Relaxed point defects in YBS3 (Pna21)

Each is one defect in a periodic cell, named by the atoms that it adds and removes. Nearby atoms may have rearranged, and its site needn't be the most stable one. Unless it was free, the lattice is the bulk crystal's, which may come from another functional.

P in place of one S atom (B16PS47Y16, charge -1), loosely relaxed in r2SCAN+rVV10:
80
Lattice="0 -12.229 0 7.136 -6.1145 8.6862 -7.136 -6.1145 8.6862" pbc="T T T"
S 0.037 -6.842 0.045
B -1.017 -12.872 1.451
B -1.04 -6.714 1.477
S -1.284 -8.09 2.643
S -1.265 -2.024 2.62
Y 0.873 -8.904 4.261
Y 0.858 -14.943 4.353
Y -2.702 -12.566 4.357
S -0.079 -11.514 4.409
S 3.52 -9.958 4.378
Y -2.696 -6.429 4.378
S -0.077 -5.301 4.375
S 3.51 -3.83 4.396
B -2.553 -15.906 5.818
B 4.593 -15.905 5.826
B 1.009 -11.624 5.829
B -2.567 -9.8 5.806
B 4.582 -9.799 5.817
B 1.008 -5.481 5.798
S -1.481 -8.355 6.042
S 2.073 -6.943 6.034
S -1.478 -14.447 6.051
S 2.105 -13.066 6.067
S 1.249 -16.336 6.975
S -2.338 -11.179 6.979
S 4.813 -11.178 6.988
S 1.253 -10.223 6.969
S -2.322 -5.065 6.976
S 4.833 -5.053 6.995
Y -4.461 -17.985 8.728
Y 2.701 -18.01 8.683
Y -0.885 -15.604 8.697
Y 6.351 -15.61 8.739
S -3.468 -14.487 8.707
S 3.641 -14.511 8.731
S 0.068 -13.004 8.724
Y -4.45 -11.938 8.73
Y 2.696 -11.911 8.702
Y -0.865 -9.493 8.682
Y 6.293 -9.53 8.698
S -3.493 -8.384 8.726
S 3.631 -8.387 8.718
S -7.076 -6.94 8.712
S 0.078 -6.906 8.714
B -1 -18.973 10.147
B -4.59 -14.695 10.141
B -1.019 -12.848 10.15
B 2.553 -8.543 10.149
B 2.556 -14.66 10.153
B -4.565 -8.553 10.159
S -2.066 -17.519 10.399
S 5.044 -17.533 10.395
P -5.692 -16.157 10.423
S 1.477 -16.116 10.396
S -2.079 -11.386 10.392
S 5.008 -11.383 10.409
S -5.642 -10.008 10.402
S 1.484 -10.003 10.398
S -4.801 -19.408 11.332
S 2.318 -19.394 11.322
S -1.256 -14.232 11.316
S -4.8 -13.264 11.312
S 2.316 -13.282 11.326
S -1.246 -8.127 11.313
Y -2.688 -18.674 13.043
Y 0.859 -14.957 13.045
Y -2.73 -12.556 13.039
Y 0.853 -21.084 13.05
S -0.065 -17.556 13.07
S 3.499 -16.084 13.054
S -0.082 -11.453 13.062
S 3.509 -9.934 13.067
B 1.018 -17.716 14.498
B 1.015 -11.605 14.481
S -1.47 -20.559 14.747
S 2.08 -19.177 14.741
S -1.483 -14.453 14.745
S 2.085 -13.065 14.72
S 1.271 -22.451 15.635
S 1.272 -16.334 15.659

P in place of one S atom (B16PS47Y16, charge +1), loosely relaxed in r2SCAN+rVV10:
80
Lattice="0 -12.229 0 7.136 -6.1145 8.6862 -7.136 -6.1145 8.6862" pbc="T T T"
S 0.045 -6.862 0.147
B -1.007 -12.871 1.477
B -1.088 -6.686 1.535
P 1.441 -10.245 1.806
S 1.453 -4.01 1.772
S -1.356 -8.08 2.679
S -1.175 -1.952 2.739
S 0.574 -10.771 3.738
Y -2.835 -6.348 4.343
Y 0.933 -14.986 4.39
Y -2.88 -12.73 4.351
S 3.578 -3.757 4.428
S 3.434 -10.138 4.486
S -0.056 -5.422 4.52
Y 0.594 -8.219 4.667
B 1.84 -11.053 5.229
B -2.655 -9.876 5.73
S 2.106 -12.856 5.821
B -2.579 -15.872 5.855
B 4.644 -15.891 5.885
B 4.609 -9.922 5.869
B 1.086 -5.396 5.93
S -1.468 -14.453 6.099
S -1.78 -8.307 6.088
S 2.27 -6.765 6.166
S -2.252 -11.277 6.816
S 1.281 -10.038 6.762
S 1.274 -16.206 7.034
S -2.366 -5.054 6.977
S 4.879 -5.044 7.041
S 4.855 -11.249 7.056
Y 2.627 -11.874 8.58
Y -0.83 -9.591 8.594
S 0.081 -6.957 8.636
Y -4.443 -18.183 8.691
Y -0.939 -15.6 8.718
S 3.599 -14.453 8.712
S 0.024 -12.971 8.695
Y -4.439 -11.973 8.72
Y 6.29 -9.57 8.738
S -3.53 -8.586 8.719
S -7.103 -6.986 8.716
Y 2.73 -17.978 8.757
Y 6.268 -15.591 8.773
S 3.696 -8.359 8.75
S -3.688 -14.657 8.892
B -0.992 -19.035 10.076
B 2.505 -14.633 10.135
B -1.04 -12.863 10.145
B 2.549 -8.563 10.111
B -4.595 -8.694 10.157
S 1.495 -10.035 10.326
S -2.069 -17.597 10.371
S 5.047 -17.539 10.436
S 1.426 -16.098 10.374
B -4.653 -14.775 10.432
S -2.118 -11.412 10.363
S 4.976 -11.349 10.449
S -1.219 -8.219 11.218
S -4.8 -19.5 11.271
S 2.234 -19.403 11.271
S -1.286 -14.249 11.313
S 2.244 -13.286 11.329
S -4.799 -13.311 11.485
Y 0.825 -21.069 13.039
Y -2.658 -18.892 12.981
S 3.429 -16.213 12.989
Y 0.849 -15.04 13.016
S -0.092 -17.646 13.078
Y -2.63 -12.478 13.058
S -0.057 -11.428 13.057
S 3.489 -9.812 13.087
B 0.977 -17.779 14.522
B 0.979 -11.625 14.524
S -1.509 -14.538 14.685
S 2.037 -13.102 14.72
S -1.402 -20.561 14.791
S 2.022 -19.251 14.8
S 1.24 -22.516 15.721
S 1.249 -16.387 15.662

P in place of one S atom (B16PS47Y16, charge +3), loosely relaxed in r2SCAN+rVV10:
80
Lattice="0 -12.229 0 7.136 -6.1145 8.6862 -7.136 -6.1145 8.6862" pbc="T T T"
B -1.016 -12.931 1.383
B -1.013 -6.728 1.5
S 1.436 -4.041 1.796
S -1.239 -8.189 2.581
S -1.273 -2.021 2.615
S -0.069 -11.176 4.22
Y 0.781 -15.072 4.337
Y -2.641 -12.53 4.283
Y -2.844 -6.448 4.322
S -0.017 -5.619 4.442
S 3.543 -3.616 4.422
S 3.252 -10.207 4.48
Y 0.584 -8.528 4.656
B 0.906 -11.513 5.699
B 4.625 -9.806 5.693
B -2.622 -15.914 5.754
B -2.62 -9.813 5.79
B 4.611 -15.821 5.88
B 1.092 -5.565 5.866
S -1.478 -14.5 5.953
S 1.879 -13.034 5.979
S -1.713 -8.267 6.148
S 2.257 -6.942 6.145
S 4.745 -11.203 6.838
S 1.314 -16.337 6.92
S -2.279 -11.216 6.895
S 1.158 -10.175 6.938
S -2.391 -5.058 6.927
S 4.811 -5.012 7.002
Y -0.827 -15.669 8.528
Y -4.46 -18.26 8.604
Y -4.39 -11.81 8.584
Y 2.7 -18.076 8.739
Y 6.113 -15.473 8.668
S 3.532 -14.409 8.686
S -3.295 -14.349 8.7
S 0.037 -12.968 8.684
Y 2.641 -11.792 8.676
Y 6.258 -9.642 8.71
Y -0.882 -9.471 8.69
S -3.623 -8.634 8.727
S 3.632 -8.516 8.71
S 0.039 -6.844 8.688
S -7.014 -12.959 8.8
B -1.073 -12.737 10.038
B -1.043 -18.959 10.117
B 2.462 -14.626 10.126
B 2.553 -8.59 10.147
B -4.691 -8.665 10.179
S -2.162 -17.529 10.319
S 5.093 -17.544 10.301
S 1.425 -16.115 10.358
S 4.996 -11.434 10.433
S -2.126 -11.319 10.414
S 1.418 -9.997 10.402
B -3.143 -14.412 10.523
S -4.941 -19.421 11.242
P -4.368 -15.656 11.207
S -1.404 -14.179 11.227
S -1.279 -8.141 11.24
S 2.352 -19.39 11.27
S 2.173 -13.284 11.326
S -4.663 -13.474 11.441
Y 0.843 -20.973 12.997
Y -2.819 -18.959 13.023
S -0.107 -17.707 13.024
S 3.499 -16.071 12.998
Y 0.888 -15.119 13.03
S 3.397 -9.97 13.048
Y -2.615 -12.314 13.139
S -0.052 -11.354 13.129
B 0.981 -17.81 14.456
S -1.522 -14.455 14.591
B 0.982 -11.567 14.604
S 2.12 -19.203 14.737
S 2.016 -13.079 14.722
S -1.41 -20.511 14.793
S 1.183 -16.369 15.571
S 1.219 -22.498 15.879
S 0.034 -13.194 17.321

P in place of one S atom (B16PS47Y16, atomic moments summing to 0.6 μB), loosely relaxed in r2SCAN+rVV10:
80
Lattice="0 -12.229 0 7.136 -6.1145 8.6862 -7.136 -6.1145 8.6862" pbc="T T T"
B -1.005 -12.887 1.445
B -1.028 -6.705 1.476
S -1.259 -8.114 2.615
S -1.24 -2 2.66
Y -2.651 -12.516 4.339
S -0.017 -11.273 4.275
Y 0.861 -15.03 4.364
S 3.459 -9.949 4.358
Y 0.808 -8.652 4.43
Y -2.737 -6.458 4.365
S -0.056 -5.434 4.436
S 3.508 -3.839 4.393
B 1.028 -11.526 5.729
B -2.57 -15.912 5.811
B 4.59 -15.904 5.824
B -2.549 -9.79 5.808
B 4.549 -9.802 5.782
B 1.034 -5.501 5.869
S -1.483 -14.461 6.044
S 2.023 -13.032 6.004
S -1.527 -8.306 6.1
S 2.154 -6.918 6.123
S -2.279 -11.193 6.943
S 4.779 -11.192 6.948
S 1.258 -16.321 6.996
S 1.253 -10.197 6.962
S -2.335 -5.054 6.989
S 4.837 -5.051 6.994
Y -4.436 -18.165 8.668
Y 2.719 -18.018 8.731
Y -0.887 -15.61 8.705
Y 6.254 -15.547 8.684
S 3.603 -14.484 8.707
S 0.061 -13.014 8.715
S -7.077 -12.927 8.735
Y -4.407 -11.864 8.694
Y 2.671 -11.892 8.683
Y 6.279 -9.571 8.681
Y -0.839 -9.511 8.708
S 3.658 -8.407 8.737
S -7.079 -6.987 8.698
S 0.084 -6.904 8.734
S -3.511 -14.461 8.75
S -3.517 -8.531 8.75
B 2.535 -14.652 10.146
B -1.006 -18.984 10.158
P -5.636 -16.16 10.235
B -4.551 -14.633 10.231
B -1.01 -12.86 10.152
B -4.601 -8.616 10.187
B 2.576 -8.555 10.165
S -2.103 -17.547 10.385
S 5.067 -17.531 10.366
S 1.477 -16.12 10.402
S -2.069 -11.396 10.398
S 5.011 -11.389 10.42
S -5.695 -10.056 10.427
S 1.489 -10.004 10.405
S -4.832 -19.443 11.322
S 2.347 -19.4 11.333
S -1.257 -14.242 11.318
S 2.295 -13.277 11.318
S -1.255 -8.141 11.317
S -4.794 -13.23 11.368
Y -2.715 -18.673 13.03
Y 0.855 -14.988 13.03
Y 0.859 -21.064 13.052
S -0.063 -17.598 13.06
S 3.521 -16.046 13.051
Y -2.656 -12.54 13.06
S -0.059 -11.431 13.072
S 3.49 -9.969 13.068
B 1.024 -17.738 14.487
B 1.017 -11.609 14.504
S -1.481 -20.551 14.738
S 2.114 -19.176 14.74
S -1.493 -14.479 14.732
S 2.077 -13.085 14.72
S 1.262 -16.337 15.632
S 1.265 -22.473 15.685

P in place of one S atom (B16PS47Y16, charge +2, atomic moments summing to 0.6 μB), loosely relaxed in r2SCAN+rVV10:
80
Lattice="0 -12.229 0 7.136 -6.1145 8.6862 -7.136 -6.1145 8.6862" pbc="T T T"
B -1.027 -12.914 1.397
B -1.037 -6.722 1.473
S 1.411 -3.963 1.744
S -1.251 -8.179 2.56
S -1.287 -2.004 2.63
S -0.073 -11.196 4.234
Y 0.775 -15.067 4.33
Y -2.646 -12.494 4.306
Y -2.82 -6.495 4.345
S 3.229 -10.288 4.412
S -0.034 -5.578 4.419
S 3.542 -3.585 4.431
Y 0.726 -8.535 4.472
B 4.6 -9.844 5.636
B 0.917 -11.517 5.708
B -2.613 -15.931 5.773
B -2.591 -9.792 5.805
B 4.615 -15.823 5.882
B 1.061 -5.555 5.854
S -1.503 -14.491 5.972
S 1.866 -13.053 5.997
S -1.603 -8.288 6.104
S 2.232 -6.924 6.131
S 4.724 -11.2 6.831
S 1.268 -16.339 6.931
S -2.312 -11.198 6.926
S 1.197 -10.174 6.928
S -2.368 -5.073 6.95
S 4.804 -5.02 6.997
Y -0.882 -15.63 8.57
Y -4.426 -18.163 8.696
Y 2.69 -18.049 8.739
Y 6.133 -15.493 8.671
S -3.401 -14.414 8.737
S 3.525 -14.448 8.694
S 0.015 -12.986 8.712
Y -4.427 -11.889 8.679
Y 2.616 -11.834 8.656
Y 6.248 -9.609 8.684
Y -0.858 -9.487 8.659
S -3.579 -8.529 8.725
S 3.645 -8.458 8.7
S -7.099 -7.042 8.656
S 0.088 -6.895 8.68
S -7.052 -12.958 8.764
B -0.961 -19.001 10.128
B 2.456 -14.641 10.141
B -1.111 -12.779 10.067
B -4.677 -8.616 10.149
B 2.573 -8.577 10.139
S 5.078 -17.528 10.315
S -2.059 -17.562 10.358
S 1.405 -16.115 10.379
S 4.978 -11.427 10.406
S -2.088 -11.303 10.403
S 1.461 -10.001 10.39
B -3.38 -14.384 10.612
P -4.364 -15.942 11.068
S -1.493 -14.231 11.205
S -4.921 -19.415 11.271
S 2.361 -19.398 11.289
S 2.184 -13.284 11.325
S -1.222 -8.173 11.258
S -4.61 -13.153 11.422
Y 0.891 -21.015 13.016
Y -2.797 -18.993 13.029
S -0.103 -17.68 13.046
S 3.497 -16.028 13.026
Y 0.861 -15.085 13.05
Y -2.646 -12.305 13.097
S -0.047 -11.382 13.123
S 3.424 -10.008 13.055
B 0.991 -17.792 14.471
S -1.568 -14.475 14.563
B 0.985 -11.582 14.599
S 2.12 -19.197 14.736
S -1.384 -20.531 14.8
S 2.027 -13.079 14.752
S 1.203 -16.364 15.599
S 1.22 -22.495 15.856
